Crystal record: Zr2AgAuZn4 (Amm2)

This crystal was derived from ZrAuZn2 (Cmcm; itself a constructed crystal) by replacing 50% of the Au by Ag in an ordered pattern.

Our DFT code relaxed the cell in r2SCAN, with our DFT code's soft PAW datasets, plane waves to 500 eV, Gaussian smearing of 0.1 eV. A copy was also relaxed with PBEsol (our DFT code), the machine-learned potential MACE-MPA-0 and SOGGA (VASP).

Computing times, on virtual CPUs of a shared AMD EPYC server
Method | k-points | One run
r2SCAN (our DFT code) | 9×8×8 | 2 min on 1 CPU
r2SCAN (VASP) | 9×8×8 | not given
PBEsol (our DFT code) | 9×8×8 | 1.8 min on 1 CPU
SOGGA (VASP) | 9×8×8 | not given
r2SCAN+SOC (our DFT code) | 9×8×8 | 3.3 min on 2 CPUs
HSE06 (our DFT code) | 7×7×7 | 72 s on 8 CPUs
MACE-MPA-0 | n/a | under 1 s on 1 CPU
One run is the wall time to compute the 8-atom cell from scratch, at fixed geometry with those k-points, plus any analysis of its bands, orbitals and charges, which differs between methods.

SOGGA is a GGA for solids, which keeps the gradient expansion to second order. The density of states is a broadened average over interpolated bands, and can be 20% or more from the value at the Fermi level itself.

data_Zr2AgAuZn4
_symmetry_space_group_name_H-M 'Amm2'
_symmetry_Int_Tables_number 38
_cell_length_a 4.376
_cell_length_b 6.368
_cell_length_c 9.736
_cell_angle_alpha 90
_cell_angle_beta 90
_cell_angle_gamma 90
loop_
_atom_site_label
_atom_site_fract_x
_atom_site_fract_y
_atom_site_fract_z
Zn1 0 0.2093 0.4101
Zn2 0.5 0.287 0.0894
Zr1 0 0 0.133
Zr2 0.5 0 0.8644
Au1 0 0 0.6761
Ag1 0.5 0 0.3276

Method | Formation energy (eV/atom) | Volume per atom (Å³) | Bulk modulus (GPa) | Density of states at E_F (states/eV per atom)
r2SCAN | −0.312 | 16.96 | n/a | 0.45
PBEsol | −0.311 | 16.55 | n/a | 0.47
MACE-MPA-0 | −0.286 | 17.53 | 97 | n/a
SOGGA | −0.307 | 16.40 | n/a | 0.47

It has no band gap in r2SCAN. It has none in HSE06 either.

At 0 K, MACE-MPA-0 finds no imaginary vibration in a supercell of 64 atoms.